Relaxed structures from a DFT study of the intrinsic stacking fault on (111) in a random diamond-cubic Ge0.833Sn0.167 alloy

They can include metastable forms and reference structures, such as a clean host or a free molecule. Learned potentials proposed many of the starting structures, and made any amorphous part.

The alloy (Ge120Sn24), relaxed in r2SCAN:
144
Lattice="12.367 -7.1401 0 0 14.2802 0 -2.0612 1.19 20.2255" pbc="T T T"
Ge 10.249 6.009 0.316
Ge 0.012 9.475 0.326
Ge 4.16 9.469 0.333
Ge 12.238 -4.747 0.44
Sn 2.083 -1.187 0.388
Ge 2.081 6.052 0.427
Ge 8.21 -4.734 0.453
Ge 6.088 -1.313 0.487
Ge 10.452 -1.298 0.532
Ge 4.224 2.343 0.485
Sn 8.261 2.496 0.497
Ge 6.139 6.001 0.453
Ge 10.152 6.063 2.784
Ge -0.025 2.527 2.919
Ge 2.098 5.877 2.928
Sn 0.042 9.448 2.949
Ge 8.256 -4.718 2.984
Ge 2.189 -1.163 3.018
Ge 6.17 -1.199 2.971
Ge 10.324 -1.228 3.038
Ge 4.13 2.348 2.994
Ge 6.169 5.912 2.981
Sn 4.214 9.485 2.968
Ge 8.107 2.321 3.112
Sn -0.034 0.045 3.713
Ge 2.077 3.536 3.749
Ge 10.29 -3.571 3.842
Ge 8.205 -0.055 3.787
Ge 6.13 3.552 3.85
Ge 0.074 6.968 3.836
Ge 4.107 7 3.823
Ge 8.187 7.186 3.769
Ge 2.117 10.801 3.791
Ge 6.299 -3.486 3.857
Ge 4.187 0.014 3.87
Sn 10.184 3.69 3.862
Ge 10.266 -3.563 6.339
Ge 6.218 -3.454 6.317
Ge 8.126 -0.065 6.266
Ge 2.086 3.528 6.256
Ge 6.193 3.561 6.329
Ge 0.107 6.999 6.29
Ge 4.076 7.005 6.282
Ge 8.301 7.1 6.272
Ge 4.18 0.049 6.361
Sn 2.088 10.692 6.398
Sn -0.009 0.059 6.472
Ge 10.269 3.713 6.455
Sn 10.308 1.159 6.998
Ge 0.023 4.666 7.083
Ge 4.123 4.685 7.065
Ge 8.239 -2.364 7.176
Ge 4.234 -2.276 7.221
Ge 2.199 1.242 7.213
Ge 6.196 1.209 7.189
Ge 8.2 4.79 7.213
Ge 2.103 8.165 7.169
Sn 6.166 8.336 7.156
Ge 10.175 8.402 7.239
Ge -0.064 11.888 7.336
Ge 0.074 4.667 9.538
Ge 2.184 8.272 9.647
Ge 8.119 -2.455 9.662
Ge 4.145 -2.361 9.698
Ge 2.103 1.166 9.688
Ge 6.151 1.157 9.71
Sn 10.2 1.233 9.736
Sn 4.165 4.715 9.692
Ge 8.237 4.824 9.707
Ge 10.245 8.364 9.715
Ge 6.221 8.365 9.791
Ge 0.01 12.042 9.764
Ge 0.023 2.349 10.368
Ge 1.987 5.942 10.434
Ge 2.094 -1.174 10.509
Ge 6.272 6.04 10.544
Ge 10.293 5.988 10.542
Ge 4.169 9.545 10.511
Ge 8.225 -4.736 10.574
Sn 10.301 -1.372 10.589
Ge 6.17 -1.201 10.56
Ge 4.107 2.249 10.592
Ge 8.079 2.475 10.578
Sn 0.126 9.593 10.634
Ge 8.314 2.315 13.042
Sn -0.059 2.364 13.003
Sn 1.965 5.911 13.046
Ge 10.296 5.91 13.029
Ge 6.339 6.032 12.976
Ge 4.13 9.692 12.994
Ge 2.058 13.04 13.008
Ge 8.209 -4.69 13.056
Ge 6.19 -1.176 13.064
Ge 4.091 2.264 13.06
Ge 10.274 -1.221 13.2
Ge 0.024 9.54 13.246
Ge 8.322 7.212 13.791
Ge -0.008 14.159 13.78
Ge 6.174 -3.514 13.898
Ge 4.083 -0.079 13.861
Ge 8.248 -0.027 13.866
Ge 10.282 3.547 13.889
Sn 6.208 3.592 13.928
Sn 4.229 7.254 13.915
Ge 2.097 10.721 13.928
Ge 10.191 -3.541 13.998
Ge 2.129 3.455 13.95
Ge -0.12 7.187 14.012
Ge 4.042 -0.075 16.331
Ge 8.335 -0.079 16.34
Ge 6.169 -3.523 16.416
Sn 0.011 0.12 16.402
Ge 10.169 3.43 16.373
Ge 2.127 3.606 16.414
Sn 8.204 7.191 16.422
Ge 2.202 10.619 16.398
Ge 10.274 -3.508 16.458
Ge 6.13 3.698 16.543
Ge 0.009 7.144 16.458
Ge 4.107 7.179 16.539
Ge 0.023 4.759 17.135
Sn 6.189 1.153 17.156
Sn -0.01 11.756 17.234
Ge 4.134 -2.375 17.265
Ge 8.225 -2.371 17.272
Ge 10.297 1.099 17.26
Ge 2.201 1.282 17.267
Ge 8.242 4.7 17.301
Ge 4.087 4.843 17.328
Ge 2.058 8.299 17.277
Ge 6.057 8.441 17.337
Ge 10.273 -5.779 17.354
Ge 10.201 -5.863 19.828
Ge 8.195 -2.391 19.806
Ge 2.197 1.232 19.762
Ge 10.303 1.163 19.783
Sn 0 4.746 19.783
Ge 8.363 4.839 19.774
Ge 4.043 4.87 19.82
Ge 2.062 8.34 19.787
Ge 6.116 8.38 19.826
Ge 0.027 11.756 19.841
Ge 4.098 11.864 19.782
Sn 6.212 1.041 19.915

The alloy (Ge120Sn24), relaxed in r2SCAN:
144
Lattice="12.367 -7.1401 0 0 14.2802 0 0 -2.38 20.2267" pbc="T T T"
Ge 6.182 5.945 0.3
Ge 2.109 6.043 0.273
Ge 8.232 -4.766 0.416
Ge 2.02 -1.099 0.413
Ge 12.299 2.441 0.38
Ge 10.284 5.97 0.434
Sn 4.162 9.522 0.415
Ge 12.273 -4.842 0.499
Ge 6.068 -1.258 0.516
Sn 10.422 -1.27 0.492
Ge 4.236 2.301 0.458
Ge 8.244 2.549 0.527
Ge 12.197 2.482 2.834
Ge 8.258 -4.734 2.929
Ge 2.052 -1.026 2.907
Sn 2.123 5.916 2.902
Sn 6.251 5.931 2.943
Ge 12.326 -4.779 3.015
Ge 6.14 -1.238 3.016
Ge 4.175 2.267 2.952
Ge 8.234 2.371 3.026
Ge 10.317 5.984 2.969
Ge 4.26 9.532 3.039
Ge 10.192 -1.289 3.111
Sn 2.032 10.763 3.698
Ge 12.348 -7.131 3.815
Ge 10.257 -3.628 3.842
Ge 4.125 -0.044 3.813
Ge 8.191 -0.033 3.803
Ge 2.124 3.406 3.763
Ge 6.158 3.447 3.831
Ge 10.249 3.626 3.81
Ge 4.177 7.23 3.825
Ge 8.355 7.24 3.806
Ge 6.258 -3.568 3.872
Sn 12.252 0.1 3.872
Ge 2.162 3.435 6.239
Ge 12.326 -7.125 6.322
Ge 10.181 -3.636 6.305
Ge 4.14 -0.04 6.296
Ge 8.256 -0.015 6.299
Ge 6.13 3.448 6.287
Ge 10.362 3.541 6.299
Ge 8.275 7.267 6.281
Ge 6.247 -3.525 6.365
Sn 4.148 7.12 6.424
Ge 12.331 0.135 6.462
Sn 2.054 10.777 6.46
Sn 0.006 4.725 7.003
Ge 2.073 1.113 7.081
Ge 6.191 1.121 7.055
Sn 8.219 4.785 7.15
Ge 10.293 -5.941 7.176
Ge 8.252 -2.354 7.201
Ge 4.262 -2.333 7.218
Ge 10.257 1.217 7.204
Ge 4.148 4.59 7.173
Ge 12.243 4.843 7.237
Ge 6.299 8.434 7.226
Ge 1.992 8.326 7.333
Ge 2.126 1.109 9.539
Ge 10.175 -6.032 9.663
Ge 4.167 -2.409 9.686
Ge 8.213 -2.41 9.719
Sn 12.271 -2.343 9.741
Sn 6.232 1.145 9.682
Ge 10.299 1.249 9.698
Ge 4.235 4.697 9.655
Ge 12.312 4.8 9.71
Ge 6.208 8.348 9.705
Ge 8.276 4.806 9.785
Ge 2.071 8.473 9.761
Ge 2.091 -1.218 10.359
Ge 4.052 2.363 10.438
Ge 12.354 2.419 10.526
Ge 8.338 2.475 10.524
Ge 6.221 5.971 10.522
Ge 4.156 9.534 10.508
Sn 12.351 -4.947 10.601
Ge 8.233 -4.772 10.567
Ge 6.167 -1.321 10.589
Ge 10.151 -1.102 10.581
Sn 2.186 6.026 10.649
Ge 10.288 5.968 10.572
Ge 10.39 -1.266 13.047
Sn 2.015 -1.21 12.992
Ge 12.361 2.338 13.009
Ge 8.41 2.464 12.952
Ge 6.182 6.112 13.011
Ge 4.122 9.467 13.004
Ge 8.254 -4.749 13.074
Ge 6.153 -1.309 13.055
Sn 4.034 2.326 13.054
Ge 10.274 6.007 13.052
Ge 12.325 -4.802 13.214
Ge 2.084 5.969 13.263
Ge 10.393 3.63 13.787
Ge 2.054 10.585 13.763
Ge 6.143 -3.647 13.862
Ge 10.305 -3.602 13.902
Sn 8.278 0.023 13.888
Ge 12.344 -0.008 13.898
Sn 6.304 3.667 13.919
Ge 4.152 7.162 13.949
Ge 8.238 7.186 13.888
Ge 12.259 -7.133 13.987
Ge 4.196 -0.129 13.967
Ge 1.94 3.604 14.004
Ge 6.095 -3.638 16.334
Ge 12.35 -7.114 16.443
Ge 10.393 -3.652 16.389
Ge 12.229 -0.107 16.386
Ge 4.192 0.009 16.437
Ge 2.071 3.564 16.446
Sn 10.283 3.603 16.421
Ge 4.254 7.071 16.426
Ge 8.245 7.172 16.397
Sn 2.065 10.815 16.382
Ge 8.201 0.126 16.489
Ge 6.197 3.582 16.543
Ge 2.082 1.168 17.129
Sn 8.231 -2.394 17.16
Ge 0.006 4.707 17.236
Ge 4.138 4.724 17.21
Ge 6.224 8.343 17.246
Ge 10.31 -5.983 17.252
Ge 4.232 -2.321 17.303
Ge 10.273 1.125 17.33
Ge 6.175 1.231 17.33
Ge 8.154 4.858 17.328
Sn 2.037 8.21 17.309
Ge 12.345 4.903 17.375
Ge 6.282 -5.893 19.747
Ge 4.161 4.702 19.684
Ge 0.091 4.862 19.734
Ge 10.296 -6.098 19.766
Ge 4.124 -2.412 19.814
Sn 2.054 1.134 19.774
Ge 6.198 1.201 19.829
Ge 10.273 1.239 19.825
Ge 8.23 4.781 19.817
Sn 8.145 -2.3 19.921
Ge 12.322 4.767 19.859
Ge 1.963 8.418 19.933

The alloy (Ge120Sn24), relaxed in r2SCAN:
144
Lattice="12.367 -7.1401 0 0 14.2802 0 2.0612 1.19 20.2298" pbc="T T T"
Ge 2.013 -1.122 0.336
Ge 4.178 9.488 0.3
Ge 8.247 9.501 0.308
Ge 4.208 2.392 0.445
Ge 6.168 5.973 0.414
Ge 10.273 5.989 0.436
Ge 12.262 -4.813 0.482
Sn 6.123 -1.287 0.455
Ge 10.448 -1.302 0.472
Sn 12.336 2.37 0.478
Ge 8.25 2.554 0.511
Ge 2.09 6.042 0.475
Ge 1.914 13.217 2.8
Ge 4.138 2.522 2.923
Ge 6.212 5.863 2.923
Sn 4.204 9.46 2.928
Ge 12.364 -4.732 2.995
Ge 10.361 -1.198 2.958
Ge 8.234 2.397 3.008
Ge 10.296 5.91 2.971
Ge 2.05 5.964 3.001
Sn 8.321 9.507 2.951
Ge 6.289 -1.19 3.064
Ge 12.215 2.29 3.104
Sn 4.088 0.052 3.746
Ge 8.325 0.017 3.81
Ge 12.337 -0.049 3.847
Ge 6.195 3.548 3.801
Ge 2.05 3.589 3.781
Ge 4.191 6.976 3.81
Ge 8.225 7.008 3.795
Ge 12.308 7.18 3.783
Sn 1.942 10.815 3.817
Ge 6.244 10.793 3.85
Ge 10.418 -3.484 3.852
Ge 10.259 3.555 3.852
Ge 10.333 -3.45 6.312
Ge 12.252 -0.06 6.308
Ge 8.309 0.051 6.325
Ge 6.205 3.537 6.287
Ge 2.021 3.587 6.302
Ge 10.321 3.563 6.331
Ge 4.225 6.999 6.271
Ge 8.195 7.011 6.263
Ge 12.419 7.098 6.28
Sn 6.211 10.683 6.442
Ge 2.023 10.85 6.422
Sn 4.112 0.066 6.495
Sn 2.07 8.306 7.003
Ge 4.134 4.673 7.083
Ge 8.249 4.693 7.063
Sn 10.28 8.34 7.147
Ge 12.358 -2.369 7.175
Ge 8.356 -2.267 7.223
Ge 6.33 1.24 7.208
Ge 10.31 1.212 7.197
Ge 1.924 1.273 7.23
Ge 12.326 4.785 7.209
Ge 6.219 8.151 7.176
Ge 4.046 11.886 7.335
Ge 4.189 4.67 9.537
Ge 12.238 -2.46 9.664
Ge 8.267 -2.357 9.702
Ge 1.999 1.228 9.708
Ge 6.232 1.16 9.683
Ge 10.269 1.157 9.72
Sn 8.29 4.716 9.689
Ge 12.362 4.82 9.702
Ge 6.301 8.263 9.656
Sn 1.959 8.372 9.737
Ge 10.338 8.37 9.782
Ge 4.128 12.039 9.764
Ge 4.152 2.348 10.357
Ge 6.11 5.934 10.438
Ge 6.216 -1.176 10.513
Ge 10.398 6.045 10.528
Ge 8.288 9.544 10.514
Ge 2.047 13.127 10.534
Ge 12.348 -4.74 10.571
Ge 10.292 -1.201 10.571
Ge 8.227 2.25 10.597
Ge 12.208 2.473 10.579
Sn 2.053 5.766 10.589
Sn 4.246 9.592 10.642
Ge 6.184 -1.243 13.015
Ge 12.446 2.312 13.044
Sn 4.075 2.361 12.993
Ge 10.465 6.042 12.958
Ge 8.251 9.686 13.002
Ge 2.053 13.044 13.021
Ge 12.339 -4.698 13.05
Ge 10.311 -1.178 13.078
Ge 8.209 2.265 13.066
Sn 6.092 5.903 13.05
Ge 2.03 5.912 13.199
Ge 4.138 9.538 13.253
Ge 4.111 -0.125 13.763
Ge 12.45 7.204 13.783
Ge 10.304 -3.526 13.895
Ge 8.202 -0.073 13.887
Ge 12.373 -0.031 13.867
Sn 10.333 3.6 13.889
Sn 8.353 7.246 13.925
Ge 2.034 10.691 13.919
Ge 6.208 10.715 13.93
Ge 6.25 3.453 13.971
Ge 1.955 3.587 13.988
Ge 4.003 7.18 14.005
Ge 12.46 -0.083 16.338
Ge 10.306 -3.55 16.406
Ge 8.151 -0.067 16.371
Sn 4.11 0.11 16.378
Ge 2.035 3.614 16.448
Ge 6.24 3.6 16.441
Ge 4.129 7.137 16.448
Sn 12.33 7.168 16.411
Ge 1.917 10.576 16.423
Ge 6.3 10.608 16.397
Ge 10.251 3.705 16.489
Ge 8.229 7.159 16.554
Sn 10.323 1.18 17.133
Ge 4.13 4.761 17.148
Ge 8.257 -2.406 17.21
Ge 12.365 -2.382 17.249
Ge 6.267 1.276 17.296
Ge 12.328 4.696 17.334
Ge 8.229 4.816 17.338
Ge 2.06 8.23 17.262
Ge 6.174 8.285 17.276
Ge 10.198 8.404 17.337
Sn 4.108 11.774 17.278
Ge 2.016 1.344 17.356
Ge 8.265 11.767 19.686
Ge 14.362 -5.937 19.834
Ge 12.351 -2.42 19.773
Ge 6.117 1.259 19.797
Sn 4.104 4.764 19.8
Ge 8.251 4.803 19.838
Ge 12.294 4.868 19.822
Ge 2.092 8.229 19.778
Ge 6.173 8.331 19.787
Ge 10.291 8.336 19.826
Sn 10.442 1.268 19.885
Ge 4.212 11.946 19.893

The alloy (Ge120Sn24), relaxed in r2SCAN:
144
Lattice="12.367 -7.1401 0 0 14.2802 0 0 -2.38 20.2301" pbc="T T T"
Ge 2.085 8.246 0.224
Ge 6.2 8.313 0.26
Ge 10.317 -5.955 0.415
Sn 4.174 -2.395 0.383
Ge 12.27 -2.381 0.442
Sn 10.37 1.269 0.447
Ge 4.21 4.845 0.416
Ge 8.246 4.812 0.42
Ge 12.302 4.804 0.395
Ge 8.228 -2.563 0.481
Ge 2.041 1.09 0.457
Ge 6.035 1.295 0.504
Sn 2.132 8.237 2.822
Ge 10.315 -5.963 2.927
Ge 4.146 4.684 2.904
Ge 12.224 4.858 2.891
Sn 6.226 8.364 2.906
Ge 12.31 -2.54 2.958
Ge 8.261 -2.39 2.975
Ge 4.294 -2.225 3.009
Ge 2.069 1.124 2.961
Ge 6.15 1.226 2.996
Ge 8.244 4.767 2.962
Ge 10.173 1.276 3.051
Ge 2.086 3.497 3.712
Sn 2.082 10.86 3.711
Ge 12.338 -7.107 3.79
Ge 10.245 -3.65 3.785
Ge 8.196 0 3.777
Ge 4.143 0.065 3.835
Ge 6.194 3.571 3.769
Ge 10.272 3.612 3.828
Ge 4.185 6.973 3.768
Ge 8.353 7.107 3.791
Ge 6.23 -3.454 3.9
Sn 12.243 -0.065 3.873
Ge 2.16 3.457 6.224
Ge 12.321 -7.116 6.318
Ge 10.187 -3.623 6.279
Ge 4.149 -0.017 6.325
Ge 8.258 -0.017 6.296
Ge 6.138 3.485 6.261
Ge 10.354 3.555 6.328
Ge 8.274 7.244 6.282
Ge 6.232 -3.502 6.396
Sn 4.145 7.098 6.388
Ge 12.322 0.086 6.475
Sn 2.06 10.782 6.477
Ge 6.204 1.15 7.047
Ge 2.07 1.131 7.076
Sn 0.005 4.696 7.067
Ge 10.285 -5.931 7.158
Ge 8.256 -2.353 7.206
Ge 10.264 1.213 7.2
Ge 4.15 4.589 7.181
Sn 8.214 4.784 7.198
Ge 12.246 4.851 7.247
Ge 6.29 8.43 7.2
Ge 4.254 -2.315 7.255
Ge 1.988 8.311 7.299
Ge 2.123 1.122 9.537
Ge 10.17 -6.024 9.651
Ge 4.163 -2.396 9.716
Ge 8.214 -2.406 9.724
Sn 6.241 1.161 9.678
Ge 10.303 1.25 9.697
Ge 4.237 4.696 9.66
Ge 12.316 4.806 9.719
Ge 6.201 8.346 9.687
Ge 2.074 8.47 9.733
Sn 12.264 -2.354 9.795
Ge 8.276 4.804 9.824
Ge 2.087 -1.198 10.376
Ge 4.054 2.369 10.436
Ge 12.362 2.418 10.521
Ge 8.346 2.472 10.545
Ge 6.219 5.978 10.531
Ge 4.153 9.534 10.501
Sn 12.347 -4.961 10.621
Ge 8.225 -4.771 10.56
Ge 6.172 -1.306 10.595
Ge 10.142 -1.091 10.595
Sn 2.19 6.033 10.646
Ge 10.293 5.981 10.573
Sn 2.01 -1.193 13.012
Sn 4.038 2.339 13.049
Ge 8.417 2.461 12.973
Ge 6.184 6.119 13.019
Ge 0.001 9.475 13.009
Ge 4.119 9.463 12.998
Ge 8.245 -4.75 13.069
Ge 6.155 -1.298 13.065
Ge 10.379 -1.258 13.058
Ge 10.284 6.021 13.052
Ge 12.327 -4.806 13.23
Ge 2.085 5.973 13.26
Ge 10.404 3.64 13.775
Ge 2.059 10.589 13.757
Ge 6.132 -3.647 13.86
Ge 10.299 -3.603 13.885
Sn 8.274 0.024 13.93
Ge 12.343 -0.019 13.906
Sn 6.308 3.672 13.925
Ge 8.246 7.185 13.892
Ge 12.256 -7.125 14.028
Ge 4.198 -0.109 13.97
Ge 1.945 3.608 14.005
Ge 4.15 7.158 13.956
Ge 6.081 -3.64 16.334
Ge 10.383 -3.661 16.363
Ge 12.233 -0.134 16.399
Ge 4.192 0.042 16.436
Ge 2.074 3.566 16.448
Sn 10.301 3.61 16.402
Ge 4.25 7.055 16.43
Ge 8.253 7.161 16.402
Sn 2.074 10.824 16.376
Ge 12.343 -7.098 16.489
Ge 8.2 0.124 16.539
Ge 6.204 3.586 16.553
Sn 8.226 -2.414 17.149
Ge 12.36 -2.479 17.243
Ge 2.083 1.19 17.158
Ge 4.143 4.712 17.238
Ge 6.225 8.322 17.224
Ge 10.291 -5.959 17.285
Ge 4.226 -2.275 17.284
Ge 10.296 1.14 17.309
Ge 8.172 4.841 17.331
Sn 2.035 8.212 17.28
Ge 6.175 1.252 17.36
Ge 12.36 4.904 17.373
Ge 0.049 4.679 19.73
Ge 4.168 4.769 19.704
Ge 6.279 8.236 19.694
Ge 10.288 -5.976 19.8
Ge 4.101 -2.284 19.766
Sn 2.071 1.18 19.793
Ge 6.201 1.245 19.847
Ge 10.283 1.33 19.767
Ge 8.267 4.782 19.803
Ge 12.365 4.77 19.835
Sn 8.096 -2.467 19.891
Ge 1.941 8.266 19.886

The alloy (Ge120Sn24), relaxed in r2SCAN:
144
Lattice="12.367 -7.1401 0 0 14.2802 0 2.0612 1.19 20.229" pbc="T T T"
Ge 2.07 8.23 0.334
Ge 6.196 8.294 0.251
Sn 4.145 11.867 0.325
Ge 12.265 -2.348 0.425
Ge 2.008 1.133 0.413
Ge 8.257 4.807 0.407
Ge 12.311 4.807 0.398
Ge 10.312 8.339 0.442
Ge 8.236 -2.55 0.47
Ge 6.078 1.318 0.455
Sn 10.392 1.26 0.476
Ge 4.21 4.841 0.456
Ge 12.283 -2.41 2.938
Ge 1.941 1.244 2.893
Ge 6.301 1.295 2.919
Ge 8.284 4.744 2.94
Ge 12.246 4.864 2.894
Sn 6.219 8.309 2.886
Ge 4.26 11.919 2.93
Ge 8.275 -2.364 2.961
Ge 4.145 4.677 2.962
Sn 2.009 8.153 2.979
Ge 10.304 8.351 2.971
Ge 10.31 1.204 3.095
Sn 4.141 0.103 3.736
Ge 10.274 -3.577 3.791
Ge 8.259 0.024 3.793
Ge 2.003 3.583 3.754
Ge 6.238 3.585 3.784
Ge 10.318 3.578 3.82
Ge 8.356 7.071 3.781
Ge 12.331 7.184 3.776
Sn 2.057 10.829 3.801
Ge 6.246 10.79 3.769
Ge 12.2 -0.133 3.877
Ge 4.178 6.964 3.85
Ge 10.305 -3.464 6.287
Ge 12.236 -0.073 6.342
Ge 8.271 0.044 6.33
Ge 6.224 3.54 6.292
Ge 2.009 3.586 6.298
Ge 10.338 3.571 6.324
Ge 4.223 7.002 6.316
Ge 8.22 7.029 6.265
Ge 12.415 7.11 6.292
Sn 6.202 10.691 6.395
Ge 2.017 10.833 6.426
Sn 4.128 0.071 6.497
Sn 2.059 8.297 7.046
Ge 4.136 4.665 7.088
Ge 8.266 4.705 7.059
Ge 12.336 -2.387 7.172
Ge 8.342 -2.273 7.221
Ge 10.289 1.211 7.19
Ge 1.932 1.273 7.227
Ge 6.327 1.252 7.243
Ge 12.334 4.792 7.214
Ge 6.231 8.163 7.169
Sn 10.286 8.349 7.187
Ge 4.041 11.883 7.318
Ge 4.188 4.663 9.545
Ge 6.31 8.272 9.649
Ge 12.224 -2.472 9.659
Ge 8.259 -2.362 9.702
Ge 2.005 1.228 9.707
Ge 6.229 1.167 9.711
Ge 10.255 1.158 9.713
Sn 8.296 4.72 9.686
Ge 12.368 4.82 9.708
Ge 4.132 12.037 9.748
Sn 1.954 8.372 9.777
Ge 10.342 8.37 9.816
Ge 4.145 2.347 10.382
Ge 6.112 5.938 10.427
Ge 6.21 -1.179 10.511
Ge 10.402 6.038 10.542
Ge 8.285 9.545 10.531
Ge 2.056 13.127 10.53
Ge 12.356 -4.742 10.582
Ge 10.284 -1.203 10.565
Ge 8.227 2.257 10.609
Ge 12.189 2.471 10.584
Sn 2.04 5.753 10.591
Sn 4.255 9.596 10.643
Ge 6.177 -1.247 13.009
Ge 12.432 2.308 13.047
Sn 4.071 2.362 13.019
Sn 6.099 5.911 13.041
Ge 10.472 6.032 12.972
Ge 8.248 9.69 13.019
Ge 2.063 13.047 13.015
Ge 12.347 -4.697 13.057
Ge 10.306 -1.179 13.074
Ge 8.214 2.269 13.076
Ge 2.023 5.906 13.205
Ge 4.148 9.543 13.255
Ge 4.119 -0.127 13.786
Ge 12.462 7.205 13.778
Ge 10.312 -3.524 13.892
Ge 8.192 -0.077 13.872
Ge 12.367 -0.034 13.877
Sn 10.336 3.598 13.929
Sn 8.365 7.248 13.931
Ge 2.032 10.69 13.888
Ge 6.256 3.464 13.967
Ge 1.954 3.59 14.019
Ge 4.005 7.181 13.991
Ge 6.213 10.726 13.96
Ge 8.144 -0.066 16.348
Ge 10.32 -3.546 16.4
Ge 12.457 -0.09 16.355
Sn 4.137 0.107 16.408
Ge 6.251 3.619 16.433
Ge 4.136 7.146 16.431
Sn 12.359 7.174 16.402
Ge 1.922 10.578 16.376
Ge 6.313 10.628 16.438
Ge 2.042 3.618 16.483
Ge 10.262 3.708 16.538
Ge 8.257 7.176 16.562
Sn 10.301 1.162 17.127
Ge 4.145 4.776 17.146
Ge 8.294 -2.39 17.229
Ge 2.063 8.243 17.232
Ge 12.357 -2.387 17.282
Ge 6.288 1.305 17.302
Ge 12.362 4.704 17.316
Ge 8.23 4.839 17.349
Ge 6.188 8.288 17.26
Ge 10.239 8.415 17.333
Sn 4.085 11.76 17.286
Ge 2.043 1.336 17.367
Ge 8.344 -2.481 19.697
Ge 2.121 8.267 19.718
Ge 6.207 8.336 19.739
Ge 12.353 -2.4 19.798
Ge 2.042 1.206 19.826
Ge 6.16 1.304 19.788
Sn 4.13 4.786 19.777
Ge 8.262 4.836 19.83
Ge 12.356 4.889 19.778
Ge 10.336 8.353 19.805
Sn 10.187 1.108 19.864
Ge 3.981 11.8 19.89

The alloy (Ge120Sn24), relaxed in r2SCAN:
144
Lattice="12.367 -7.1401 0 0 14.2802 0 -2.0612 1.19 20.2293" pbc="T T T"
Ge 2.075 8.244 0.287
Ge 6.189 8.31 0.3
Ge -0.006 11.917 0.336
Ge 10.29 -5.932 0.382
Sn 4.148 -2.385 0.4
Ge 12.269 -2.364 0.432
Ge 2.08 1.126 0.411
Ge 8.232 4.828 0.363
Ge 8.225 -2.563 0.482
Sn 10.394 1.235 0.514
Ge 6.039 1.306 0.489
Ge 4.211 4.857 0.46
Ge 0.094 11.877 2.801
Ge 10.218 -5.884 2.877
Ge 2.213 1.249 2.889
Ge 8.178 4.804 2.87
Sn 2.026 8.28 2.914
Ge 8.212 -2.407 2.976
Ge 4.163 -2.268 3.043
Ge 6.172 1.227 2.977
Ge -0.048 4.69 2.952
Ge 4.134 4.731 2.967
Sn 6.166 8.357 2.96
Ge 10.279 1.038 3.137
Sn 0.034 0.057 3.678
Ge 2.071 3.561 3.737
Ge 2.111 10.807 3.709
Ge 10.248 -3.581 3.811
Ge 8.161 -0.052 3.767
Ge 6.198 3.579 3.787
Sn 10.325 3.583 3.803
Ge 8.322 7.105 3.797
Ge 6.161 -3.443 3.867
Ge 4.164 0.076 3.856
Ge -0.065 6.994 3.859
Ge 4.107 7.012 3.86
Ge 10.256 -3.565 6.334
Ge 6.186 -3.446 6.339
Ge 8.105 -0.058 6.268
Ge 2.088 3.53 6.263
Ge 6.224 3.566 6.302
Ge 0.081 6.996 6.323
Ge 4.074 7.018 6.321
Ge 8.315 7.095 6.305
Ge 4.16 0.069 6.368
Ge 10.275 3.696 6.428
Sn 2.064 10.698 6.353
Sn 0.01 0.059 6.455
Sn 10.286 1.157 7.039
Ge 0.015 4.66 7.095
Ge 4.139 4.682 7.054
Ge 10.192 -5.88 7.24
Ge 8.224 -2.361 7.173
Ge 4.202 -2.267 7.222
Ge 6.185 1.219 7.192
Ge 2.192 1.254 7.238
Ge 8.217 4.782 7.214
Ge 2.086 8.175 7.174
Sn 6.17 8.342 7.177
Ge -0.075 11.887 7.321
Ge 0.073 4.664 9.548
Ge 10.259 -5.917 9.716
Ge 8.115 -2.456 9.662
Ge 4.13 -2.36 9.7
Ge 2.101 1.169 9.708
Ge 6.146 1.162 9.715
Sn 4.178 4.709 9.684
Ge 8.249 4.813 9.709
Ge 2.179 8.282 9.651
Sn 10.192 1.23 9.771
Ge 6.228 8.367 9.808
Ge 0.012 12.04 9.751
Ge 0.028 2.351 10.388
Ge 1.998 5.942 10.419
Ge 2.089 -1.176 10.515
Ge 6.285 6.035 10.542
Ge 10.301 5.984 10.535
Ge 4.169 9.545 10.519
Ge 8.239 -4.737 10.576
Sn 10.298 -1.382 10.604
Ge 6.164 -1.201 10.558
Ge 4.108 2.25 10.605
Ge 8.073 2.473 10.597
Sn 0.124 9.598 10.644
Sn -0.052 2.365 13.019
Sn 1.978 5.911 13.033
Ge 10.304 5.905 13.021
Ge 6.352 6.029 12.976
Ge 4.132 9.686 13.005
Ge 2.056 13.036 13.011
Ge 8.225 -4.695 13.058
Ge 6.186 -1.178 13.065
Ge 4.093 2.265 13.074
Ge 8.312 2.311 13.057
Ge 10.271 -1.229 13.217
Ge 0.022 9.544 13.256
Ge 8.338 7.206 13.792
Ge -0.008 14.156 13.777
Ge 6.185 -3.52 13.889
Ge 4.074 -0.08 13.869
Ge 8.24 -0.03 13.88
Sn 6.21 3.595 13.936
Ge 10.275 3.551 13.902
Sn 4.24 7.244 13.923
Ge 2.096 10.722 13.942
Ge 10.197 -3.548 14.022
Ge 2.132 3.465 13.96
Ge -0.113 7.184 13.997
Ge 4.027 -0.073 16.342
Ge 6.187 -3.536 16.399
Ge 8.323 -0.079 16.358
Sn 0.007 0.113 16.394
Ge 10.167 3.439 16.392
Ge 2.123 3.616 16.425
Ge 0.015 7.147 16.438
Sn 8.236 7.176 16.426
Ge 2.201 10.62 16.414
Ge 10.281 -3.518 16.487
Ge 6.133 3.701 16.547
Ge 4.128 7.164 16.552
Ge 0.022 4.776 17.147
Ge 4.158 -2.389 17.243
Ge 10.304 1.1 17.236
Sn 6.169 1.162 17.159
Sn -0.013 11.763 17.247
Ge 8.229 -2.376 17.273
Ge 2.171 1.293 17.27
Ge 8.233 4.697 17.337
Ge 2.073 8.289 17.258
Ge 6.098 8.422 17.316
Ge 10.296 -5.794 17.386
Ge 4.098 4.827 17.351
Ge 2.058 1.287 19.743
Ge -2.005 8.258 19.723
Ge 2.097 8.344 19.739
Ge 4.203 11.806 19.723
Ge 8.225 -2.388 19.782
Sn 0.019 4.783 19.78
Ge 4.123 4.825 19.835
Ge 8.233 4.877 19.804
Ge 6.188 8.369 19.777
Ge -0.09 11.805 19.838
Ge 10.313 -5.929 19.852
Sn 6.048 1.11 19.904
